Relaxed structures: RbAuF6

One point defect at a time was put into RbAuF6: F vacancy; F interstitial. The perfect cell has 24 atoms. Its lattice was held, and the atoms relaxed.

RbAuF6 (R-3), relaxed in HSE06 (VASP):
{"group": "R-3", "cell": {"a": 7.798, "c": 7.741}, "sites": [["Au", "3b", 0, 0, 0.5], ["F", "18f", 0.0658, 0.845, 0.6462], ["Rb", "3a", 0, 0, 0]]}

RbAuF6 (R-3), relaxed in PBEsol (GPAW):
{"group": "R-3", "cell": {"a": 7.718, "c": 7.582}, "sites": [["Au", "3b", 0, 0, 0.5], ["F", "18f", 0.0606, 0.8357, 0.6534], ["Rb", "3a", 0, 0, 0]]}

RbAuF6 (R-3), relaxed in r2SCAN (VASP):
{"group": "R-3", "cell": {"a": 7.585, "c": 7.53}, "sites": [["Au", "3b", 0, 0, 0.5], ["F", "18f", 0.0547, 0.8296, 0.652], ["Rb", "3a", 0, 0, 0]]}

RbAuF6 (R-3), relaxed in LDA (SIESTA):
{"group": "R-3", "cell": {"a": 7.283, "c": 7.213}, "sites": [["Au", "3b", 0, 0, 0.5], ["F", "18f", 0.0476, 0.8167, 0.6599], ["Rb", "3a", 0, 0, 0]]}

A neutral F vacancy in RbAuF6 (R-3), 24-atom cell, spin-polarized, relaxed in HSE06 (VASP):
23
Lattice="0 0 7.7415 3.8991 6.7534 0 -3.8991 6.7534 0" pbc="T T T"
F -1.115 5.502 0.132
F -0.325 2.967 0.297
F 1.463 4.93 0.268
Au -0.043 4.522 1.358
F -1.544 4.078 2.443
F 0.245 6.075 2.425
Rb -0.241 9.149 2.536
F 1.027 3.537 2.586
F -2.63 7.39 2.59
F -0.499 12.163 2.619
Au 3.879 6.78 3.87
F -2.637 5.578 5.028
F 0.391 1.472 5.059
F 2.497 6.238 5.082
Rb 0.113 4.476 5.253
F -0.291 7.469 5.279
F 1.533 9.376 5.275
F -1.043 10.008 5.279
Au 0.066 8.954 6.413
F -1.407 8.534 7.546
F 0.414 10.446 7.546
Rb -3.817 6.675 7.629
F 1.171 7.907 7.556

A neutral F vacancy in RbAuF6 (R-3), 24-atom cell, spin-polarized, relaxed in PBEsol (GPAW):
23
Lattice="0 0 7.5816 3.8589 6.6839 0 -3.8589 6.6839 0" pbc="T T T"
F -1.094 5.537 0.103
F -0.402 2.921 0.233
F 1.499 4.841 0.195
Au -0.032 4.479 1.333
F 0.339 6.03 2.445
F -1.558 4.082 2.47
F -2.518 7.257 2.478
Rb -0.192 9.029 2.488
F -0.506 11.98 2.51
F 1.022 3.407 2.561
Au -3.85 6.683 3.78
F 0.432 1.488 4.966
F -2.633 5.49 5.03
F 2.413 6.204 4.989
Rb 0.055 4.451 5.137
F -0.365 7.394 5.098
F 1.554 9.261 5.109
F -1.043 9.999 5.132
Au 0.051 8.877 6.279
F 1.139 7.762 7.44
F -1.459 8.492 7.439
Rb -3.789 6.608 7.455
F 0.458 10.366 7.459

A neutral F vacancy in RbAuF6 (R-3), 24-atom cell, spin-polarized, relaxed in r2SCAN (VASP):
23
Lattice="0 0 7.5296 3.7925 6.5688 0 -3.7925 6.5688 0" pbc="T T T"
F -1.044 5.49 0.108
F -0.438 2.871 0.234
F 1.503 4.719 0.195
Au -0.024 4.404 1.316
F -1.545 4.053 2.438
F 0.39 5.926 2.416
F 0.982 3.298 2.521
F -2.417 7.066 2.472
Rb -0.147 8.858 2.49
F -0.535 11.764 2.502
Au -0.002 0.014 3.734
F 0.471 1.476 4.903
F 2.327 6.168 4.923
F -2.628 5.336 4.96
Rb 0.065 4.371 5.097
F -0.416 7.267 5.098
F 1.547 9.063 5.104
F -1.007 9.87 5.119
Au 0.042 8.729 6.253
Rb -3.74 6.511 7.408
F 1.086 7.598 7.404
F -1.467 8.396 7.394
F 0.493 10.197 7.409

A neutral F vacancy in RbAuF6 (R-3), 24-atom cell, spin-polarized, relaxed in LDA (SIESTA):
23
Lattice="0 0 7.2127 3.6415 6.3073 0 -3.6415 6.3073 0" pbc="T T T"
F 1.504 4.498 0.139
F -0.994 5.381 0.065
F -0.504 2.74 0.153
Au -0.029 4.234 1.265
F -2.225 6.731 2.311
F -0.556 11.251 2.335
F -1.554 3.939 2.4
F 0.447 5.712 2.401
Rb -0.096 8.484 2.372
F 0.91 3.045 2.45
Au -3.615 6.301 3.573
F 0.528 1.451 4.731
F 2.171 5.966 4.74
F -0.453 6.948 4.813
F 1.549 8.679 4.826
F -0.977 9.557 4.831
Rb 0.051 4.2 4.887
F -2.538 5.049 4.859
Au 0.034 8.396 5.977
Rb -3.613 6.279 7.105
F 1.039 7.244 7.147
F -1.483 8.109 7.121
F 0.515 9.847 7.144

A neutral F interstitial in RbAuF6 (R-3), 24-atom cell, spin-polarized, relaxed in HSE06 (VASP):
25
Lattice="0 0 7.7415 3.8991 6.7534 0 -3.8991 6.7534 0" pbc="T T T"
Rb -3.848 6.735 0.003
F 1.001 7.846 0.122
F 0.292 10.401 0.058
F 1.663 4.933 0.265
Au 0.021 4.53 1.136
F -1.66 4.148 1.927
F 0.935 3.422 2.388
F 0.244 5.972 2.361
F -2.456 7.05 2.614
Rb -0.236 8.898 2.622
F 2.773 7.632 2.68
F -0.397 11.886 2.949
F -1.898 3.359 3.873
Au -3.846 6.733 3.874
F 0.503 1.581 4.799
Rb 0.342 4.571 5.121
F -2.666 5.836 5.068
F 2.562 6.416 5.134
F -0.142 7.493 5.385
F -0.831 10.045 5.354
F 1.762 9.317 5.817
Au 0.08 8.937 6.608
F -1.563 8.536 7.478
F -0.901 5.622 7.624
F -0.192 3.068 7.685

A neutral F interstitial in RbAuF6 (R-3), 24-atom cell, spin-polarized, relaxed in PBEsol (GPAW):
25
Lattice="0 0 7.5816 3.8589 6.6839 0 -3.8589 6.6839 0" pbc="T T T"
Rb -3.807 6.665 0.004
F 1.015 7.707 0.149
F 0.398 10.33 0.086
F 1.689 4.81 0.171
Au 0.027 4.486 1.117
F -1.691 4.204 1.978
F 0.946 3.329 2.378
F 0.353 5.95 2.353
F 2.768 7.616 2.545
F -2.349 6.977 2.554
Rb -0.179 8.825 2.586
F -0.425 11.753 2.796
F -1.88 3.324 3.792
Au -3.808 6.664 3.795
F 0.526 1.576 4.794
Rb 0.28 4.504 4.997
F -2.667 5.713 5.045
F 2.45 6.351 5.035
F -0.251 7.379 5.231
F -0.845 9.999 5.206
F 1.793 9.125 5.603
Au 0.076 8.843 6.466
F -0.909 5.623 7.434
F -1.584 8.518 7.414
F -0.294 3 7.497

A neutral F interstitial in RbAuF6 (R-3), 24-atom cell, spin-polarized, relaxed in r2SCAN (VASP):
25
Lattice="0 0 7.5296 3.7925 6.5688 0 -3.7925 6.5688 0" pbc="T T T"
Rb -3.741 6.55 0.005
F 0.436 10.158 0.041
F 0.993 7.543 0.129
F 1.673 4.689 0.227
Au 0.005 4.418 1.133
F -1.715 4.194 1.944
F 0.875 3.249 2.384
F 0.355 5.86 2.352
F -2.314 6.855 2.529
Rb -0.204 8.683 2.524
F 2.704 7.509 2.557
F -0.458 11.549 2.786
F -1.846 3.269 3.761
Au -3.743 6.549 3.77
F 0.557 1.549 4.753
Rb 0.304 4.415 5.007
F -2.605 5.589 4.983
F 2.413 6.243 5.011
F -0.777 9.849 5.147
F -0.253 7.239 5.179
F 1.813 8.909 5.582
Au 0.097 8.682 6.398
F -1.57 8.408 7.307
F -0.888 5.559 7.402
F -0.335 2.943 7.489
